Relaxed structures from a DFT study of these cases:
- the reaction O-H* + Hf(NMe2)4 → O-Hf(NMe2)3* + HNMe2 (Hf(NMe2)4 = tetrakis(dimethylamido)hafnium) at a full inhibitor layer of bis(dimethylamino)dimethylsilane (bound by SiMe2(NMe2)2 + H* → SiC4H12N* + C2H7N; 0.7 per nm²) on methylated amorphous SiO2 (a model of SiOCH), with 2.8 Si-CH3 and 1.4 OH per nm²
- the reaction O-[C4H12NSi]* + Hf(NMe2)4 → O-Hf(NMe2)3* + [C4H12NSi]NMe2 (Hf(NMe2)4 = tetrakis(dimethylamido)hafnium) at a full inhibitor layer of bis(dimethylamino)dimethylsilane (bound by SiMe2(NMe2)2 + H* → SiC4H12N* + C2H7N; 0.7 per nm²) on methylated amorphous SiO2 (a model of SiOCH), with 2.8 Si-CH3 and 1.4 OH per nm²
- tetrakis(dimethylamido)hafnium adsorbed on a full inhibitor layer of bis(dimethylamino)dimethylsilane (bound by SiMe2(NMe2)2 + H* → SiC4H12N* + C2H7N; 0.7 per nm²) on methylated amorphous SiO2 (a model of SiOCH), with 2.8 Si-CH3 and 1.4 OH per nm²

They can include metastable forms and reference structures, such as a clean host or a free molecule. Learned potentials proposed many of the starting structures, and made any amorphous part.

A slab (C8H31NO56Si30), relaxed in r2SCAN+rVV10 with the first 34 atoms held:
126
Lattice="12.0481 0 0 -0.1842 12.0409 0 0 0 27.5" pbc="T T F"
H 6.495 8.504 6
H 1.397 2.37 6.221
H 5.891 4.253 6.189
H 11.44 11.547 6.235
O 0.269 11.591 6.618
O 0.771 2.226 6.933
O 8.161 3.645 7.092
H 10.633 4.226 7.212
Si 6.606 3.958 7.436
Si 6.571 8.685 7.449
Si 0.771 0.764 7.654
O 7.192 10.182 7.743
H 2.94 4.14 7.884
Si 9.444 3.98 8.027
O 5.941 2.668 8.148
O 7.549 7.546 8.092
O 5.076 8.57 8.086
O 2.237 0.405 8.21
O 6.488 5.182 8.481
O 9.145 0.083 8.704
O 11.695 0.874 8.784
O 9.067 5.368 8.81
O 3.884 10.753 8.875
O 9.703 2.679 8.951
Si 7.654 6.183 8.968
Si 7.948 10.878 9
Si 3.326 0.06 9.347
Si 10.2 1.178 9.301
Si 4.285 9.267 9.312
O 8.806 9.659 9.647
O 2.968 8.441 9.835
O 6.863 11.426 10.101
O 5.329 9.28 10.562
O 2.308 11.819 10.685
Si 3.016 4.301 9.331
O 3.011 5.895 9.472
O 4.473 1.164 9.663
Si 5.367 2.515 9.67
O 4.384 3.746 9.989
O 1.801 3.603 10.15
O 7.3 6.467 10.514
Si 2.847 7.025 10.584
O 6.536 2.631 10.811
O 10.325 1.086 10.904
Si 9.202 9.482 11.214
O 1.406 6.791 11.296
O 11.728 3.258 11.541
O 10.68 10.028 11.483
O 4.132 7.036 11.588
Si 1.299 3.315 11.665
O 9.016 7.968 11.72
Si 7.093 11.47 11.714
Si 10.47 2.329 11.93
O 9.044 3.155 11.874
Si 7.669 7.094 11.948
Si 4.967 8.404 11.919
Si 7.58 2.414 12.037
Si 2.003 0.295 12.13
O 7.936 0.849 12.056
O 8.175 10.352 12.097
O 1.972 1.93 12.208
O 0.311 11.841 12.329
O 6.407 7.969 12.518
O 1.681 4.571 12.649
O 5.864 11.276 12.746
Si 1.153 6.119 12.759
Si 11.438 10.609 12.785
O 3.979 9.257 12.866
O 7.989 5.959 13.026
O 0.294 9.363 13.271
O 2.731 11.617 13.262
O 10.77 1.816 13.419
O 11.692 6.12 13.366
O 7.077 2.757 13.541
H 9.221 3.898 13.738
O 1.924 7.165 13.749
O 10.408 11.237 13.887
Si 3.352 10.282 13.958
Si 1.136 8.484 14.342
Si 5.963 11.254 14.411
Si 10.328 0.696 14.505
O 9.178 4.293 14.619
Si 8.492 5.778 14.565
H 7.053 9.118 14.707
H 8.272 10.384 14.724
O 8.773 0.993 14.817
O 6.221 0.733 14.939
Si 7.387 1.859 14.908
Si 11.279 6.506 14.933
O 9.688 6.833 14.936
O 2.278 9.484 14.882
O 4.528 10.723 14.949
H 2.348 1.447 15.077
H 1.236 2.815 15.078
C 7.268 10.131 15.05
H 6.228 5.441 15.428
O 0.045 7.876 15.37
C 1.744 2.092 15.719
C 7.09 6.043 15.72
H 6.791 7.093 15.687
O 11.173 0.871 15.844
H 11.341 4.225 15.844
H 0.817 5.09 16.137
C 11.778 5.186 16.112
H 7.237 10.136 16.143
H 2.426 2.651 16.364
C 7.269 2.763 16.499
H 6.352 3.349 16.561
Si 0.508 1.113 16.705
H 8.121 3.41 16.684
H 7.35 5.806 16.752
H 3.172 0.178 17.013
N 0.977 11.599 17.039
H 11.449 5.448 17.121
H 11.159 10.654 17.213
H 7.228 2.005 17.284
H 2.745 10.496 17.272
H 0.502 9.585 17.38
C 2.348 11.488 17.508
C 0.12 10.581 17.621
H 11.537 2.969 18.013
C 12.014 2.014 18.243
H 2.433 11.633 18.597
H 0.058 10.658 18.718
H 11.296 1.409 18.802
H 0.816 2.214 18.901

A slab (C16H55HfN5O56Si30), relaxed in r2SCAN+rVV10 with the first 34 atoms held:
163
Lattice="12.0481 0 0 -0.1842 12.0409 0 0 0 30" pbc="T T F"
H 6.495 8.504 6
H 1.397 2.37 6.221
H 5.891 4.253 6.189
H 11.44 11.547 6.236
O 0.269 11.591 6.618
O 0.771 2.226 6.933
O 8.161 3.645 7.092
H 10.633 4.226 7.212
Si 6.606 3.958 7.436
Si 6.571 8.685 7.449
Si 0.771 0.764 7.654
O 7.192 10.182 7.744
H 2.94 4.14 7.884
Si 9.444 3.98 8.027
O 5.941 2.668 8.148
O 7.549 7.546 8.092
O 5.076 8.57 8.086
O 2.237 0.405 8.21
O 6.488 5.182 8.481
O 9.145 0.083 8.704
O 11.695 0.874 8.784
O 9.067 5.368 8.81
O 3.884 10.753 8.875
O 9.703 2.679 8.951
Si 7.654 6.183 8.968
Si 7.948 10.878 9.001
Si 3.326 0.06 9.346
Si 10.2 1.178 9.301
Si 4.285 9.267 9.312
O 8.806 9.659 9.647
O 2.968 8.441 9.835
O 6.863 11.426 10.101
O 5.329 9.28 10.562
O 2.308 11.819 10.685
Si 3.014 4.292 9.33
O 3.033 5.89 9.442
O 4.476 1.159 9.662
Si 5.367 2.511 9.665
O 4.377 3.734 9.996
O 1.794 3.613 10.158
O 7.317 6.46 10.52
Si 2.857 7.013 10.556
O 6.559 2.63 10.773
O 10.314 1.083 10.912
O 1.403 6.774 11.236
Si 9.187 9.498 11.223
O 10.643 10.083 11.525
O 11.731 3.219 11.574
O 4.138 7.014 11.565
Si 1.298 3.308 11.675
O 9.023 7.979 11.725
Si 7.07 11.47 11.709
O 9.048 3.136 11.908
Si 4.974 8.381 11.904
Si 10.469 2.297 11.981
Si 7.572 2.417 12.023
Si 7.688 7.088 11.954
Si 1.997 0.298 12.13
O 7.903 0.846 12.078
O 8.135 10.342 12.102
O 1.998 1.933 12.217
O 0.295 11.876 12.349
O 6.408 7.945 12.517
O 1.663 4.58 12.647
Si 1.131 6.127 12.701
O 5.808 11.263 12.695
O 3.974 9.225 12.846
Si 11.39 10.675 12.832
O 8.031 5.966 13.041
O 11.66 6.173 13.278
O 0.244 9.419 13.319
O 2.715 11.594 13.256
O 10.759 1.823 13.49
O 6.996 2.802 13.486
O 1.898 7.182 13.685
H 9.184 3.851 13.817
Si 3.348 10.253 13.926
O 10.384 11.303 13.951
Si 1.114 8.485 14.311
Si 5.929 11.259 14.355
Si 10.267 0.755 14.634
Si 8.498 5.777 14.592
H 7.1 9.168 14.61
O 9.117 4.266 14.688
H 8.262 10.487 14.701
O 6.14 0.744 14.849
O 8.686 1.101 14.814
Si 7.27 1.909 14.861
Si 11.322 6.475 14.881
O 2.28 9.454 14.855
O 4.515 10.696 14.928
O 9.734 6.775 14.986
C 7.261 10.179 14.987
H 2.897 1.316 15.391
O 0.058 7.852 15.359
H 1.264 1.988 15.483
H 11.685 4.132 15.542
H 6.211 5.578 15.484
H 6.843 7.222 15.596
C 7.098 6.167 15.72
H 2.671 3.011 15.807
H 1.051 5.159 15.839
C 2.256 2.009 15.941
C -0.04 5.11 15.899
H 0.846 11.641 15.885
O 11.015 0.869 16.032
H 7.196 10.162 16.076
C 6.925 2.824 16.405
H 10.692 9.977 16.371
H 5.843 2.906 16.538
H 7.369 3.807 16.458
H 9.158 9.156 16.563
H 2.281 11.026 16.744
H 4.48 0.331 16.774
H 7.354 6.018 16.771
C 1.21 11.23 16.823
H 11.731 5.215 16.948
H 10.386 3.277 16.972
H 0.716 10.273 17.009
C 9.964 9.651 17.117
H 7.328 2.224 17.223
H 8.926 3.914 17.715
H 10.442 8.88 17.744
C 4.662 0.458 17.838
Si 2.144 1.627 17.752
N 1.113 0.124 17.942
C 9.861 3.38 17.919
N 9.477 10.769 17.905
H 5.679 0.846 17.957
Hf 10.75 0.427 18.078
H 7.47 10.123 18.091
H 0.341 3.219 18.237
H 4.452 11.506 18.314
N 3.704 1.376 18.431
N 9.621 2.085 18.518
H 10.448 4.035 18.587
C 1.291 2.966 18.71
H 1.9 3.874 18.712
C 8.335 10.401 18.711
H 2.417 11.149 19.081
C 1.374 11.467 19.178
H 7.701 2.539 19.283
H 0.761 10.58 19.342
H 8.55 9.535 19.355
H 8.031 11.23 19.353
C 8.695 2.211 19.625
H 1.085 2.693 19.745
C 4.024 1.656 19.817
H 5.029 2.089 19.888
H 1.458 0.073 20.046
H 10.609 10.073 20.147
N 10.946 0.13 20.157
H 8.586 1.262 20.15
H 3.322 2.368 20.249
H 4.015 0.747 20.436
H 9.035 2.961 20.356
H 11.171 2.159 20.658
C 10.764 10.899 20.844
C 11.233 1.171 21.116
H 11.714 10.713 21.377
H 0.194 1.066 21.561
H 9.971 10.85 21.608
H 10.529 1.151 21.964

A slab (C10H37HfN3O56Si29), relaxed in r2SCAN+rVV10 with the first 34 atoms held:
136
Lattice="12.0481 0 0 -0.1842 12.0409 0 0 0 30" pbc="T T F"
H 6.495 8.504 6
H 1.397 2.37 6.221
H 5.891 4.253 6.189
H 11.44 11.547 6.235
O 0.269 11.591 6.618
O 0.771 2.226 6.933
O 8.161 3.645 7.092
H 10.633 4.226 7.212
Si 6.606 3.958 7.436
Si 6.571 8.685 7.449
Si 0.771 0.764 7.654
O 7.192 10.182 7.744
H 2.94 4.14 7.884
Si 9.444 3.98 8.027
O 5.941 2.668 8.148
O 7.549 7.546 8.092
O 5.076 8.57 8.086
O 2.237 0.405 8.21
O 6.488 5.182 8.481
O 9.145 0.083 8.704
O 11.695 0.874 8.784
O 9.067 5.368 8.81
O 3.884 10.753 8.875
O 9.703 2.679 8.951
Si 7.654 6.183 8.968
Si 7.948 10.878 9.001
Si 3.326 0.06 9.346
Si 10.2 1.178 9.301
Si 4.285 9.267 9.312
O 8.806 9.659 9.647
O 2.968 8.441 9.835
O 6.863 11.426 10.101
O 5.329 9.28 10.562
O 2.308 11.819 10.685
Si 3.018 4.3 9.33
O 3.019 5.895 9.465
O 4.472 1.164 9.662
Si 5.367 2.514 9.67
O 4.385 3.745 9.99
O 1.804 3.605 10.151
O 7.304 6.463 10.516
Si 2.851 7.023 10.578
O 6.535 2.624 10.811
O 10.322 1.087 10.903
Si 9.202 9.481 11.213
O 1.408 6.786 11.284
O 11.725 3.262 11.531
O 10.678 10.03 11.485
O 4.134 7.033 11.584
Si 1.295 3.316 11.664
O 9.019 7.967 11.719
Si 7.093 11.467 11.714
Si 10.463 2.336 11.924
O 9.037 3.159 11.863
Si 4.968 8.402 11.918
Si 7.578 2.413 12.038
Si 7.674 7.091 11.951
Si 2.002 0.295 12.131
O 7.932 0.846 12.067
O 8.172 10.348 12.096
O 1.965 1.93 12.211
O 0.312 11.836 12.333
O 6.408 7.964 12.518
O 1.679 4.572 12.649
Si 1.154 6.121 12.749
O 5.861 11.264 12.739
Si 11.423 10.617 12.793
O 3.974 9.25 12.867
O 8.001 5.962 13.035
O 11.693 6.131 13.349
O 0.264 9.366 13.302
O 2.734 11.619 13.262
O 10.757 1.833 13.414
O 7.073 2.76 13.54
O 1.927 7.175 13.734
H 9.219 3.881 13.767
O 10.391 11.257 13.881
Si 3.353 10.281 13.956
Si 1.131 8.479 14.345
Si 5.968 11.244 14.403
Si 10.339 0.72 14.52
O 9.158 4.281 14.645
Si 8.495 5.775 14.577
H 7.083 9.117 14.687
H 8.283 10.402 14.733
O 8.783 1.027 14.85
O 6.229 0.725 14.924
Si 7.381 1.866 14.91
Si 11.296 6.479 14.93
O 2.265 9.496 14.881
O 4.533 10.714 14.946
H 3.234 1.805 14.999
O 9.707 6.811 14.953
C 7.278 10.13 15.044
H 1.69 2.627 15.262
H 6.226 5.468 15.435
O 0.063 7.846 15.384
H 11.452 4.15 15.696
C 7.092 6.062 15.727
H 6.805 7.115 15.691
O 11.245 0.889 15.814
C 2.614 2.305 15.756
C 11.816 5.115 16.049
H 3.149 3.214 16.074
H 0.858 5.081 16.126
H 7.235 10.125 16.136
C 7.2 2.774 16.494
H 6.272 3.346 16.52
H 8.036 3.434 16.707
H 0.498 10.496 16.668
H 4.186 0.421 16.801
H 7.348 5.823 16.76
N 2.329 1.429 16.88
H 11.424 5.276 17.055
H 7.138 2.019 17.282
Hf 0.404 1.077 17.378
C 3.54 0.948 17.514
C 0.343 10.248 17.727
H 11.507 9.598 17.776
H 4.125 1.781 17.935
H 1.218 9.662 18.042
H 3.293 0.262 18.327
H 9.897 1.939 18.281
H 10.073 3.681 18.516
N 0.183 11.457 18.516
N 11.881 2.575 18.606
C 10.455 2.701 18.839
H 1.66 3.461 19.104
H 0.289 4.585 19.086
C 0.598 3.559 19.336
H 10.202 2.581 19.903
C -0.031 11.189 19.916
H 11.127 10.563 20.08
H 0.471 3.442 20.422
H 0.823 10.656 20.36
H 0.017 0.083 20.462
